Relaxed structures from a DFT study of these cases:
- an O vacancy near the interface of amorphous SiO2 on amorphous InGaZnO4
- an O vacancy with added 2 F near the interface of amorphous SiO2 on amorphous InGaZnO4

They can include metastable forms and reference structures, such as a clean host or a free molecule. Learned potentials proposed many of the starting structures, and made any amorphous part.

A periodic cell (F2Ga20In20O149Si35Zn20, charge +2), relaxed in r2SCAN:
246
Lattice="11 0 0 0 11 0 0 0 26.3236" pbc="T T T"
Si 9.294 10.08 0.12
O 4.672 10.253 0.119
O 7.598 9.96 0.195
O 6.689 1.881 0.411
O 9.752 0.537 0.511
O 1.516 7.449 0.524
Zn 8.816 2.131 0.594
O 4.602 3.74 0.58
Zn 0.427 5.756 0.561
Ga 6.23 0.145 0.684
O 2.103 2.487 0.75
O 2.014 10.386 0.842
In 5.349 5.79 0.876
O 9.524 5.999 0.984
O 6.583 7.462 1.15
O 9.975 9.023 1.183
In 8.584 7.544 1.845
Ga 0.872 8.726 1.869
Zn 2.969 3.869 1.954
O 9.057 3.261 2.141
In 1.819 0.994 2.198
O 1.046 4.737 2.211
O 5.981 10.808 2.459
O 4.243 5.439 2.65
Zn 4.548 9.393 2.619
O 2.658 8.461 2.826
Ga 10.667 3.63 2.879
O 5.939 2.887 3.086
O 10.942 7.49 3.095
O 0.666 10.237 3.212
O 3.446 10.943 3.35
O 0.468 2.059 3.415
Zn 7.81 2.56 3.38
O 3.131 2.543 3.453
O 8.114 8.53 3.616
Ga 5.51 4.549 3.72
Zn 3.619 7 3.72
Zn 7.425 10.304 3.686
In 4.998 1.237 3.928
O 6.969 5.659 3.914
Zn 0.77 5.919 3.871
O 8.542 0.859 4.051
Ga 2.217 9.811 4.144
O 5.066 8.267 4.224
O 10.322 4.546 4.524
In 10.589 0.625 4.657
Zn 6.81 7.466 4.76
In 9.921 8.213 4.751
O 2.36 6.161 4.97
Ga 2.506 2.177 5.148
O 6.209 10.923 5.193
O 7.274 3.09 5.411
O 4.719 4.597 5.398
In 8.309 4.945 5.409
O 1.661 0.565 5.486
O 2.615 9.051 5.735
O 9.975 9.97 5.762
O 4.24 1.89 5.917
O 8.614 6.959 5.86
Zn 5.02 9.414 5.896
In 7.842 1.118 6.116
Ga 3.101 4.938 6.235
O 0.198 7.199 6.155
O 1.813 3.523 6.291
Zn 10.779 3.628 6.299
O 9.932 1.848 6.351
Ga 1.952 7.529 6.527
Ga 5.633 3.405 6.559
O 6.222 8.03 6.799
O 9.426 4.786 7.294
O 6.635 4.877 7.328
In 2.075 10.512 7.32
O 3.213 6.409 7.402
Ga 9.953 6.66 7.442
O 6.227 1.857 7.529
Zn 5.375 6.411 7.534
O 4.288 10.199 7.551
Ga 4.575 1.014 7.712
Zn 9.974 9.867 7.676
O 3.967 3.896 7.843
O 7.909 10.667 7.769
Ga 7.423 8.782 7.967
O 1.655 8.62 8.237
O 2.802 1.272 8.349
O 9.163 8.174 8.287
O 0.296 0.013 8.418
Zn 10.28 1.688 8.361
Ga 2.333 3.048 8.38
Ga 7.861 4.142 8.572
O 0.509 3.242 8.719
O 0.399 6.133 8.692
O 8.453 2.346 8.763
Ga 7.158 0.904 9.066
O 4.222 7.813 9.342
In 2.211 6.931 9.442
O 5.319 6.813 9.483
O 5.239 0.753 9.6
Ga 10.756 4.685 9.62
Zn 4.702 4.152 9.738
O 6.842 9.029 9.699
O 8.939 5.074 9.838
In 4.844 9.722 9.89
O 6.555 3.94 9.971
Zn 0.976 9.631 9.975
O 3.039 3.162 10.222
O 2.893 10.171 10.733
O 7.75 0.516 10.78
O 3.414 5.669 10.76
O 10.366 10.243 10.838
In 3.034 1.206 10.863
In 8.466 9.424 10.962
O 1.44 8.017 11.148
O 9.739 2.439 11.33
In 7.661 2.612 11.266
O 0.422 4.966 11.331
Ga 8.225 5.705 11.43
Ga 4.756 6.759 11.369
Zn 2.236 4.271 11.598
O 9.074 7.288 11.745
Ga 10.546 0.857 11.758
F 6.482 6.304 11.832
O 1.234 1.589 11.917
O 4.732 8.495 12.014
O 5.941 2.534 12.425
In 0.196 6.907 12.427
Zn 10.258 3.822 12.62
O 8.135 4.3 12.582
In 2.678 8.984 12.782
O 3.625 1.286 12.903
O 7.616 9.409 12.856
F 4.41 5.846 13.28
O 5.893 0.071 13.427
O 9.904 0.076 13.367
Si 5.139 1.521 13.449
O 2.427 4.189 13.512
O 2.133 6.902 13.508
Ga 5.773 9.174 13.532
Zn 7.882 0.23 13.583
O 10.316 5.517 13.724
Zn 8.571 7.931 13.707
O 10.467 8.44 13.724
O 1.372 10.291 13.76
In 1.857 1.952 13.951
O 10.834 2.682 14.133
Si 2.957 5.62 14.069
Si 10.837 9.956 14.151
O 8.209 2.005 14.287
In 6.766 3.609 14.271
O 6.628 7.825 14.513
O 4.076 9.231 14.481
O 5.224 2.317 14.823
Si 9.551 2.497 15.095
O 6.302 5.264 15.25
Si 9.78 5.447 15.237
O 8.621 6.605 15.396
O 9.052 4.011 15.531
O 3.312 5.672 15.618
Si 6.949 6.658 15.596
O 10.371 10.079 15.703
O 2.138 1.968 15.915
Si 4.101 9.677 16.074
O 0.024 5.641 16.211
O 5.444 10.571 16.224
O 9.857 1.565 16.358
O 2.785 10.483 16.516
O 7.941 10.802 16.549
Si 9.542 0.01 16.732
O 4.294 8.409 17.038
Si 2.484 0.98 17.119
O 4.417 3.747 17.065
Si 3.526 5.074 17.122
O 6.609 7.128 17.092
Si 6.519 0.19 17.257
O 6.322 1.794 17.4
O 2.035 4.831 17.723
Si 0.542 5.457 17.724
Si 5.237 7.428 17.909
O 3.797 1.406 17.985
Si 4.963 2.52 17.95
O 4.339 6.099 18.076
O 1.276 0.943 18.188
O 9.99 10.691 18.237
O 0.554 6.957 18.331
O 10.513 4.508 18.53
O 6.403 10.536 18.732
Si 10.97 0.685 19.079
O 10.074 2.013 19.324
O 5.739 8.063 19.315
O 5.338 3.078 19.428
O 2.58 8.08 19.641
Si 10.305 3.527 19.803
Si 1.129 7.368 19.772
Si 5.838 9.587 19.908
O 3.105 4.026 20.421
O 4.314 9.926 20.353
O 0.385 0.034 20.484
O 0.144 8.402 20.529
O 1.298 6.016 20.631
O 0.637 3.492 20.703
Si 4.679 3.832 20.681
O 9.068 4.063 20.722
O 5.276 5.325 20.905
Si 3.318 8.786 20.909
Si 1.755 4.553 21.109
O 6.705 9.745 21.256
Si 0.619 9.715 21.369
O 4.048 7.617 21.774
O 2.175 9.518 21.786
O 4.9 2.976 22.033
Si 5.012 6.367 22.111
Si 8.782 3.932 22.307
O 6.471 6.937 22.471
O 7.48 3.03 22.574
O 1.919 4.649 22.707
O 10.796 9.846 22.731
Si 6.713 10.343 22.78
O 6.03 0.806 22.863
O 8.896 8.025 22.876
Si 6.05 2.402 23.003
O 10.124 3.371 23.012
O 8.536 5.383 23.066
O 8.287 10.585 23.123
Si 7.855 6.864 23.251
O 4.364 5.526 23.373
Si 9.412 9.476 23.424
Si 2.904 5.017 23.912
O 6.027 9.365 23.853
O 5.699 2.838 24.532
Si 10.536 3.384 24.579
O 2.318 6.305 24.727
O 0.698 2.294 24.837
O 2.93 3.665 24.826
O 7.579 6.915 24.864
O 9.684 9.441 25.012
O 2.759 9.061 25.087
O 2.945 0.887 25.175
O 10.878 4.871 25.184
O 9.092 3.123 25.319
Si 2.202 2.338 25.448
In 8.68 5.219 25.623
In 6.158 8.424 25.622
Si 2.702 7.542 25.697
Si 3.08 10.433 25.922
Si 5.902 3.191 26.09
O 4.263 7.271 26.168
O 6.834 4.531 26.302

A periodic cell (F2Ga20In20O149Si35Zn20, charge +2), relaxed in r2SCAN:
246
Lattice="11 0 0 0 11 0 0 0 26.3236" pbc="T T T"
Si 9.291 10.073 0.104
O 4.7 10.269 0.122
O 7.598 9.955 0.167
O 6.702 1.887 0.428
O 9.727 0.538 0.503
O 1.527 7.469 0.525
Zn 8.817 2.144 0.628
O 4.616 3.749 0.597
Zn 0.438 5.778 0.555
Ga 6.258 0.148 0.711
O 2.141 2.494 0.742
O 2.045 10.395 0.84
In 5.372 5.797 0.9
O 9.528 6.011 0.989
O 6.587 7.485 1.17
O 9.977 9.028 1.175
In 8.588 7.555 1.869
Ga 0.914 8.742 1.871
Zn 3.006 3.873 1.966
In 1.912 1.006 2.204
O 9.065 3.264 2.174
O 1.084 4.752 2.181
O 6.06 10.79 2.487
Zn 4.633 9.372 2.646
O 4.305 5.43 2.684
O 2.743 8.457 2.82
Ga 10.71 3.644 2.858
O 5.995 2.873 3.137
O 10.993 7.51 3.098
O 0.733 10.23 3.195
O 0.471 2.042 3.323
O 3.528 10.928 3.344
O 3.151 2.529 3.444
Zn 7.864 2.574 3.474
O 8.152 8.536 3.648
Zn 3.683 7 3.746
Ga 5.574 4.545 3.762
Zn 0.849 5.939 3.848
Zn 7.477 10.309 3.771
O 7.035 5.658 3.94
In 5.066 1.214 3.984
O 8.581 0.875 4.137
Ga 2.286 9.809 4.138
O 5.148 8.245 4.268
O 10.389 4.585 4.485
In 10.664 0.615 4.612
In 9.967 8.217 4.767
Zn 6.864 7.436 4.862
O 2.425 6.167 4.965
Ga 2.572 2.187 5.17
O 6.281 10.896 5.247
O 1.727 0.552 5.439
O 4.789 4.567 5.432
In 8.403 4.968 5.438
O 7.374 3.127 5.466
O 2.627 9.023 5.728
O 10.06 9.985 5.766
O 4.269 1.847 5.907
O 8.627 6.989 5.875
Zn 5.093 9.355 5.929
In 7.979 1.186 6.243
Zn 10.931 3.723 6.248
O 0.2 7.177 6.158
O 10.156 1.908 6.255
O 1.921 3.551 6.286
Ga 3.192 4.976 6.27
Ga 1.942 7.519 6.537
Ga 5.703 3.482 6.669
O 6.278 7.972 6.906
O 9.568 4.815 7.281
In 2.115 10.514 7.286
O 6.237 1.829 7.479
O 6.758 4.87 7.475
O 3.007 6.343 7.479
Ga 10.025 6.697 7.525
O 4.311 10.169 7.515
Ga 4.602 0.99 7.679
Zn 9.982 9.936 7.686
O 7.959 10.697 7.824
O 4.122 3.914 7.905
Ga 7.485 8.871 7.958
Zn 10.516 1.749 8.245
Zn 5.754 6.529 8.227
O 1.682 8.658 8.242
O 2.844 1.293 8.31
O 9.218 8.226 8.301
O 0.363 0.031 8.411
O 8.652 2.224 8.378
Ga 2.504 3.094 8.475
Ga 8.027 3.991 8.558
O 0.669 3.301 8.774
O 0.37 6.251 8.829
Ga 7.104 1.167 9.141
In 2.35 6.963 9.448
O 4.457 7.619 9.383
O 5.22 0.658 9.594
Ga 10.801 4.719 9.636
O 6.842 8.892 9.692
In 4.786 9.613 9.747
O 6.733 3.083 9.768
Zn 5.013 4.058 9.842
O 8.957 4.896 9.887
Zn 1 9.614 9.939
O 6.232 5.757 10.118
O 3.249 3.139 10.294
O 2.871 10.158 10.659
O 7.814 0.521 10.766
O 3.486 5.735 10.799
O 10.383 10.233 10.785
In 3.152 1.164 10.89
In 8.487 9.362 10.88
Ga 4.98 6.838 11.109
O 1.409 8.019 11.124
Ga 7.848 5.785 11.21
O 9.792 2.422 11.338
O 0.493 4.938 11.348
In 7.735 2.52 11.542
Zn 2.379 4.346 11.573
O 8.988 7.239 11.605
Ga 10.606 0.818 11.739
O 1.286 1.542 11.897
O 4.694 8.534 11.991
In 0.119 6.889 12.341
O 5.84 2.535 12.415
F 6.492 6.698 12.36
Zn 10.287 3.881 12.549
O 7.963 4.405 12.493
In 2.669 8.882 12.753
O 7.562 9.399 12.762
O 3.627 1.216 12.988
O 9.882 0.045 13.326
F 4.351 5.761 13.374
O 5.921 0.078 13.536
Si 5.138 1.512 13.5
O 2.369 4.158 13.51
O 2.045 6.858 13.501
Ga 5.719 9.149 13.495
Zn 7.891 0.147 13.587
Zn 8.437 7.841 13.572
O 10.324 8.389 13.642
O 10.239 5.507 13.681
O 1.31 10.152 13.712
In 1.845 2.029 13.912
O 8.163 2.035 14.065
O 10.791 2.702 14.066
Si 2.901 5.599 14.075
Si 10.776 9.875 14.103
In 6.709 3.783 14.205
O 4.04 9.205 14.481
O 6.68 8.019 14.665
O 5.271 2.399 14.828
Si 9.472 2.489 14.966
Si 9.718 5.424 15.199
O 6.233 5.382 15.273
O 8.938 3.991 15.425
O 8.594 6.601 15.392
O 3.177 5.654 15.647
Si 6.939 6.745 15.646
O 10.284 10.027 15.649
O 2.126 1.942 15.876
Si 4.045 9.655 16.067
O 9.748 1.538 16.222
O 10.958 5.538 16.192
O 5.34 10.609 16.235
O 2.716 10.446 16.517
O 7.856 10.797 16.49
Si 9.462 10.991 16.655
O 4.275 8.397 17.038
Si 2.433 0.956 17.093
O 4.36 3.739 17.071
Si 3.458 5.062 17.133
Si 6.452 0.18 17.243
O 6.603 7.138 17.165
O 6.262 1.785 17.406
Si 0.485 5.418 17.712
O 1.978 4.79 17.758
Si 5.196 7.415 17.931
O 3.732 1.394 17.977
Si 4.901 2.509 17.956
O 1.196 0.957 18.129
O 4.289 6.089 18.074
O 9.91 10.715 18.167
O 0.513 6.932 18.288
O 10.446 4.503 18.543
O 6.37 10.506 18.712
Si 10.899 0.682 19.027
O 10.018 2.011 19.312
O 5.67 8.051 19.348
O 5.279 3.053 19.436
O 2.537 8.067 19.61
Si 1.087 7.347 19.732
Si 10.257 3.518 19.812
Si 5.788 9.586 19.905
O 4.26 9.935 20.334
O 0.328 0.003 20.413
O 3.065 4.002 20.451
O 0.095 8.376 20.485
O 1.26 6.001 20.6
O 0.593 3.482 20.708
Si 4.643 3.823 20.691
O 9.028 4.049 20.744
O 5.236 5.322 20.883
Si 3.27 8.78 20.878
Si 1.711 4.547 21.113
Si 0.563 9.696 21.317
O 6.652 9.76 21.253
O 2.116 9.505 21.747
O 4.013 7.621 21.75
O 4.891 2.983 22.049
Si 4.981 6.373 22.085
Si 8.758 3.919 22.33
O 6.446 6.926 22.448
O 7.47 3.002 22.603
O 1.87 4.676 22.712
O 10.739 9.847 22.676
Si 6.666 10.336 22.785
O 5.987 0.8 22.889
O 8.866 8.013 22.878
Si 6.029 2.395 23.024
O 10.106 3.369 23.032
O 8.502 5.371 23.088
O 8.241 10.571 23.131
O 4.334 5.535 23.347
Si 7.817 6.857 23.252
Si 9.379 9.471 23.41
O 5.985 9.339 23.841
Si 2.883 5.028 23.902
O 5.692 2.841 24.553
Si 10.542 3.39 24.593
O 2.315 6.312 24.737
O 0.709 2.307 24.845
O 2.937 3.671 24.808
O 7.543 6.915 24.865
O 9.694 9.45 24.992
O 2.792 9.066 25.088
O 2.96 0.89 25.164
O 10.874 4.888 25.18
Si 2.22 2.343 25.444
O 9.11 3.132 25.358
In 8.68 5.237 25.62
In 6.141 8.436 25.63
Si 2.718 7.549 25.701
Si 3.108 10.442 25.92
Si 5.911 3.195 26.108
O 4.274 7.262 26.174
O 6.848 4.533 26.316

A periodic cell (F2Ga20In20O149Si35Zn20), relaxed in r2SCAN:
246
Lattice="11 0 0 0 11 0 0 0 26.3236" pbc="T T T"
Si 9.321 10.074 0.1
O 4.757 10.3 0.074
O 7.627 9.974 0.172
O 9.773 0.55 0.405
O 6.729 1.9 0.438
O 1.557 7.496 0.531
Zn 8.855 2.138 0.635
O 4.637 3.764 0.601
Zn 0.477 5.797 0.568
Ga 6.288 0.162 0.738
O 2.171 2.512 0.734
O 2.11 10.432 0.833
In 5.413 5.806 0.953
O 9.576 6.045 0.993
O 6.66 7.47 1.168
O 10.007 9.052 1.185
In 8.652 7.568 1.924
Ga 0.935 8.746 1.913
Zn 3.027 3.89 1.991
O 9.073 3.296 2.145
In 1.943 1.023 2.208
O 1.113 4.772 2.178
O 6.071 10.795 2.5
O 4.326 5.435 2.707
Zn 4.641 9.398 2.712
Ga 10.717 3.666 2.834
O 2.729 8.479 2.844
O 10.972 7.521 3.106
O 6 2.887 3.15
O 0.746 10.258 3.177
O 0.472 2.057 3.283
O 3.172 2.521 3.425
O 3.544 10.943 3.361
Zn 7.875 2.608 3.46
O 8.164 8.563 3.67
Ga 5.598 4.552 3.81
Zn 3.696 7.021 3.766
Zn 7.482 10.338 3.819
O 7.049 5.693 3.913
Zn 0.859 5.957 3.874
In 5.077 1.237 4.031
O 8.579 0.914 4.139
Ga 2.278 9.858 4.169
O 5.149 8.265 4.28
O 10.372 4.635 4.43
In 10.655 0.653 4.603
In 9.967 8.239 4.801
Zn 6.862 7.456 4.885
O 2.438 6.201 4.961
Ga 2.555 2.202 5.151
O 6.276 10.93 5.278
O 1.722 0.556 5.422
In 8.431 5.006 5.405
O 7.365 3.21 5.489
O 4.808 4.614 5.464
O 2.634 9.054 5.743
O 10.125 10.007 5.771
O 4.217 1.817 5.925
O 8.63 7.008 5.9
Zn 5.104 9.383 5.953
O 1.849 3.613 6.088
O 10.174 1.951 6.218
Zn 10.921 3.753 6.2
O 0.205 7.168 6.151
In 8.001 1.288 6.259
Ga 3.157 4.961 6.293
Ga 1.94 7.546 6.526
Ga 5.681 3.588 6.781
O 6.289 8.014 6.919
O 9.575 4.828 7.266
In 2.108 10.562 7.303
O 6.23 1.921 7.516
O 2.921 6.343 7.484
Ga 10.023 6.714 7.527
O 4.295 10.2 7.535
O 6.755 4.927 7.605
Ga 4.62 1.024 7.699
Zn 10.006 10.002 7.701
O 4.011 3.938 7.802
O 7.986 10.746 7.782
Ga 7.523 8.922 7.923
Zn 10.573 1.818 8.223
O 1.675 8.696 8.241
O 8.676 2.24 8.343
Zn 5.857 6.564 8.33
O 9.243 8.27 8.288
O 0.385 0.089 8.424
O 2.879 1.309 8.427
Ga 8.076 3.994 8.569
Ga 2.618 3.123 8.655
O 0.781 3.341 8.805
O 0.336 6.302 8.863
Ga 7.166 1.183 9.164
In 2.32 7.009 9.43
O 4.468 7.59 9.353
O 5.276 0.671 9.584
O 6.875 8.976 9.649
Ga 10.896 4.732 9.665
In 4.836 9.598 9.673
O 6.884 3.109 9.874
O 9.057 4.874 9.88
Zn 1.019 9.6 9.961
O 6.475 6.137 10.318
O 3.329 3.104 10.458
O 7.918 0.51 10.734
Zn 5.223 3.469 10.695
O 2.975 10.062 10.702
O 10.426 10.199 10.844
In 3.143 1.07 10.917
O 3.325 5.858 10.86
In 8.487 9.42 10.887
Ga 4.91 6.747 11.071
Ga 8.036 5.746 11.185
O 1.421 8.023 11.175
O 9.939 2.436 11.338
O 0.556 4.956 11.385
In 7.925 2.43 11.633
Zn 2.445 4.399 11.676
O 9.01 7.237 11.681
Ga 10.654 0.79 11.76
O 1.342 1.499 11.943
O 4.797 8.368 12.049
O 5.892 2.194 12.208
F 5.311 4.746 12.205
In 0.142 6.896 12.378
O 7.974 4.422 12.496
Zn 10.436 3.86 12.594
In 2.716 8.818 12.764
O 7.591 9.383 12.78
O 3.654 1.12 13.015
O 9.947 0.038 13.375
Si 5.184 1.412 13.475
Ga 5.775 9.085 13.512
Zn 7.93 0.114 13.641
O 2.505 4.222 13.602
O 1.948 6.892 13.63
Zn 8.524 7.854 13.598
O 10.247 5.504 13.714
F 4.318 6.196 13.749
O 10.375 8.382 13.712
O 5.948 10.994 13.691
O 1.382 10.119 13.757
In 1.917 2.013 13.94
In 6.478 3.929 13.944
O 8.212 2.043 13.972
O 10.86 2.676 14.108
Si 10.844 9.869 14.138
Si 2.869 5.697 14.221
O 6.715 7.752 14.489
O 4.083 9.141 14.507
O 5.283 2.446 14.686
Si 9.48 2.486 14.936
Si 9.76 5.388 15.241
O 6.317 5.247 15.423
O 9.014 3.96 15.469
O 8.654 6.56 15.533
Si 6.995 6.649 15.662
O 10.348 10.018 15.695
O 3.051 5.664 15.809
O 2.158 1.936 15.911
Si 4.04 9.602 16.08
O 9.711 1.516 16.2
O 0.037 5.497 16.208
O 5.351 10.518 16.309
O 2.724 10.424 16.517
O 7.87 10.743 16.492
Si 9.477 10.978 16.653
Si 2.453 0.929 17.105
O 4.329 3.699 17.103
O 6.581 7.206 17.113
O 4.2 8.345 17.074
Si 3.443 5.029 17.234
Si 6.476 0.143 17.258
O 6.26 1.746 17.399
Si 0.503 5.401 17.742
O 1.984 4.758 17.917
Si 5.192 7.401 17.928
O 3.747 1.347 18.01
Si 4.909 2.469 17.963
O 1.214 0.918 18.145
O 4.341 6.043 18.135
O 9.899 10.725 18.183
O 0.523 6.926 18.3
O 10.428 4.52 18.569
O 6.432 10.506 18.749
Si 10.909 0.671 19.034
O 10.052 2.013 19.325
O 5.691 8.045 19.338
O 5.293 3.021 19.445
O 2.554 8.077 19.602
Si 1.11 7.347 19.733
Si 10.271 3.52 19.826
Si 5.822 9.572 19.912
O 4.292 9.929 20.337
O 0.326 10.994 20.43
O 3.094 3.982 20.498
O 0.117 8.371 20.493
O 1.306 6.014 20.614
O 0.611 3.502 20.716
Si 4.675 3.796 20.706
O 9.034 4.025 20.758
O 5.273 5.296 20.889
Si 3.297 8.776 20.871
Si 1.737 4.555 21.131
Si 0.585 9.689 21.328
O 6.675 9.737 21.267
O 4.036 7.604 21.729
O 2.145 9.504 21.741
O 4.934 2.956 22.06
Si 5.008 6.36 22.078
Si 8.78 3.906 22.348
O 6.47 6.92 22.436
O 7.506 2.97 22.626
O 1.881 4.701 22.728
O 10.776 9.819 22.697
Si 6.703 10.314 22.799
O 6.02 0.776 22.915
O 8.888 7.996 22.858
O 10.14 3.378 23.038
Si 6.062 2.374 23.051
O 8.512 5.362 23.073
O 8.282 10.557 23.12
O 4.356 5.532 23.337
Si 7.836 6.846 23.252
Si 9.405 9.442 23.417
O 6.04 9.303 23.847
Si 2.905 5.046 23.915
O 5.716 2.835 24.567
Si 10.569 3.414 24.605
O 2.364 6.34 24.746
O 0.74 2.329 24.837
O 2.968 3.686 24.804
O 7.569 6.908 24.859
O 9.694 9.394 24.997
O 2.993 0.912 25.138
O 2.839 9.082 25.09
O 10.912 4.91 25.181
Si 2.249 2.358 25.445
O 9.135 3.157 25.359
In 8.707 5.249 25.665
Si 2.76 7.573 25.725
In 6.187 8.444 25.667
Si 3.158 10.469 25.913
Si 5.934 3.205 26.125
O 4.311 7.277 26.207
O 6.865 4.547 26.315

A periodic cell (F2Ga20In20O149Si35Zn20), relaxed in r2SCAN:
246
Lattice="11 0 0 0 11 0 0 0 26.3236" pbc="T T T"
O 4.751 10.309 0.032
Si 9.312 10.084 0.095
O 7.62 9.986 0.171
O 9.773 0.557 0.4
O 6.716 1.903 0.433
Zn 0.47 5.793 0.548
O 1.535 7.506 0.528
Zn 8.844 2.141 0.62
O 4.625 3.776 0.576
Ga 6.266 0.166 0.726
O 2.141 2.54 0.705
O 2.111 10.463 0.822
In 5.391 5.816 0.924
O 9.573 6.046 0.976
O 6.659 7.463 1.139
O 9.991 9.054 1.177
In 8.648 7.558 1.917
Ga 0.879 8.74 1.921
Zn 2.979 3.908 1.97
O 9.014 3.31 2.124
In 1.888 1.05 2.18
O 1.062 4.782 2.181
O 6.013 10.788 2.482
O 4.269 5.46 2.667
Zn 4.576 9.409 2.709
Ga 10.65 3.683 2.833
O 2.669 8.495 2.843
O 5.942 2.887 3.107
O 10.896 7.535 3.125
O 0.403 2.064 3.245
O 0.684 10.275 3.159
O 3.118 2.528 3.387
Zn 7.816 2.611 3.435
O 3.493 10.956 3.357
O 8.109 8.558 3.644
Zn 3.623 7.022 3.747
Ga 5.541 4.554 3.755
Zn 7.439 10.338 3.787
O 7.005 5.68 3.872
Zn 0.768 5.951 3.878
In 5.023 1.248 4.012
O 8.508 0.921 4.107
Ga 2.212 9.894 4.155
O 5.085 8.266 4.286
O 10.276 4.651 4.423
In 10.581 0.668 4.579
Zn 6.797 7.45 4.805
In 9.889 8.25 4.83
O 2.34 6.253 4.959
Ga 2.488 2.24 5.121
O 6.233 10.927 5.259
O 1.645 0.602 5.403
O 4.761 4.644 5.402
In 8.328 4.993 5.415
O 7.265 3.172 5.474
O 2.513 9.118 5.739
O 9.931 10.05 5.764
O 4.157 1.852 5.889
O 1.757 3.7 5.941
O 8.504 7.031 5.905
Zn 5.074 9.412 5.95
O 10.097 1.949 6.183
Zn 10.847 3.747 6.227
Ga 3.106 4.96 6.234
O 0.141 7.237 6.213
In 7.919 1.235 6.258
Ga 1.923 7.572 6.502
Ga 5.61 3.522 6.703
O 6.046 7.969 7.031
O 9.462 4.816 7.231
In 1.986 10.63 7.301
O 3.18 6.478 7.356
O 6.13 1.857 7.512
Ga 9.913 6.692 7.536
O 4.169 10.245 7.489
O 6.629 4.869 7.6
Ga 4.478 1.084 7.725
O 3.969 3.945 7.703
Zn 9.793 9.985 7.701
O 7.75 10.568 7.87
Zn 5.235 6.344 7.987
Ga 7.345 8.711 8.068
Zn 10.522 1.8 8.207
O 8.578 2.133 8.262
O 9.108 8.224 8.35
O 1.764 8.685 8.268
O 0.242 0.009 8.383
O 2.797 1.43 8.464
Ga 7.972 3.923 8.578
O 0.674 3.284 8.753
O 0.219 6.311 8.816
Ga 2.631 3.344 8.868
Ga 7.071 1.061 9.129
In 2.249 6.92 9.377
In 4.606 9.512 9.513
O 5.205 0.517 9.597
Ga 10.888 4.716 9.645
O 4.395 7.409 9.574
O 2.472 4.982 9.841
O 6.853 2.941 9.858
O 8.996 4.791 9.865
O 6.735 8.594 9.899
Zn 1.032 9.527 9.967
O 6.278 5.571 10.517
O 3.618 2.995 10.59
O 7.84 0.353 10.685
Zn 5.355 3.807 10.71
O 2.912 10.043 10.713
In 8.542 9.322 10.915
O 10.479 10.125 10.887
In 3.311 1.026 10.966
Ga 5.677 7.251 10.998
O 1.526 7.897 11.158
Ga 8.058 5.645 11.288
O 9.892 2.284 11.379
O 0.359 4.879 11.438
O 9.132 7.185 11.549
In 7.875 2.274 11.587
Zn 2.236 4.161 11.56
Ga 10.75 0.729 11.77
O 1.422 1.502 11.918
O 4.873 8.528 12.097
O 5.928 2.508 12.386
In 0.183 6.835 12.357
O 8.107 4.246 12.536
Zn 10.235 3.815 12.61
F 6.853 6.794 12.559
In 2.804 8.775 12.748
O 7.702 9.379 12.834
O 3.743 1.153 13.094
F 4.419 5.589 13.155
O 10.056 0.024 13.413
O 2.43 4.079 13.482
O 2.178 6.773 13.496
O 6.074 0.11 13.595
Si 5.252 1.52 13.553
Zn 8.538 7.785 13.587
Ga 5.864 9.194 13.579
Zn 8.056 0.073 13.734
O 10.221 5.531 13.731
O 10.43 8.332 13.699
O 1.455 10.046 13.749
In 1.933 1.963 13.943
Si 3.036 5.5 14.004
O 8.285 1.988 14.148
O 10.902 2.712 14.137
Si 10.915 9.809 14.143
In 6.855 3.77 14.258
O 4.14 9.203 14.515
O 6.774 8.113 14.834
O 5.401 2.434 14.852
Si 9.589 2.471 15.028
O 6.32 5.441 15.202
Si 9.773 5.423 15.252
O 9.021 3.967 15.504
O 8.675 6.599 15.526
O 3.371 5.553 15.572
Si 7.023 6.77 15.697
O 10.425 9.982 15.705
O 2.208 1.912 15.919
Si 4.146 9.647 16.086
O 0.06 5.518 16.19
O 9.878 1.51 16.281
O 5.429 10.622 16.263
O 7.973 10.777 16.498
O 2.817 10.42 16.576
Si 9.586 10.956 16.677
Si 2.532 0.934 17.131
O 4.499 3.718 17.102
Si 3.574 5.024 17.092
O 4.395 8.398 17.068
O 6.681 7.041 17.249
Si 6.566 0.156 17.255
O 6.385 1.754 17.474
O 2.083 4.763 17.701
Si 0.599 5.406 17.694
O 3.833 1.383 18.012
Si 5.014 2.481 17.986
Si 5.27 7.383 17.961
O 4.326 6.079 18.069
O 1.311 0.919 18.195
O 10.003 10.691 18.204
O 0.633 6.928 18.259
O 10.559 4.511 18.552
O 6.488 10.444 18.71
Si 10.984 0.672 19.053
O 10.113 2.014 19.305
O 5.721 8.017 19.392
O 5.367 3.034 19.474
O 2.624 8.1 19.592
Si 1.187 7.357 19.704
Si 10.331 3.521 19.809
Si 5.874 9.562 19.911
O 4.352 9.947 20.34
O 3.113 3.954 20.449
O 0.356 0.01 20.467
O 0.186 8.373 20.468
O 1.372 6.006 20.558
O 0.643 3.501 20.738
Si 4.692 3.803 20.706
O 9.075 4.036 20.711
O 5.254 5.314 20.893
Si 3.347 8.8 20.871
Si 1.781 4.555 21.109
Si 0.629 9.685 21.331
O 6.737 9.758 21.254
O 2.192 9.527 21.735
O 4.053 7.628 21.752
O 4.924 2.972 22.071
Si 5.023 6.38 22.087
Si 8.794 3.928 22.301
O 6.49 6.937 22.413
O 7.504 3.01 22.571
O 1.935 4.737 22.698
O 10.822 9.784 22.704
O 8.902 8.014 22.846
Si 6.753 10.338 22.785
O 6.06 0.797 22.893
Si 6.079 2.394 23.035
O 10.136 3.384 23.012
O 8.536 5.384 23.022
O 8.333 10.585 23.102
Si 7.855 6.858 23.23
O 4.389 5.564 23.365
Si 9.433 9.45 23.411
O 6.091 9.323 23.831
Si 2.928 5.069 23.913
O 5.744 2.848 24.553
Si 10.559 3.419 24.58
O 2.361 6.351 24.747
O 0.738 2.338 24.799
O 2.97 3.699 24.784
O 7.577 6.904 24.835
O 9.695 9.402 24.996
O 2.989 0.932 25.119
O 2.811 9.1 25.081
O 10.903 4.913 25.159
O 9.128 3.156 25.337
Si 2.241 2.375 25.419
In 6.193 8.452 25.648
In 8.699 5.247 25.655
Si 2.741 7.594 25.724
Si 3.147 10.489 25.896
Si 5.931 3.213 26.117
O 4.295 7.308 26.204
O 6.861 4.553 26.315
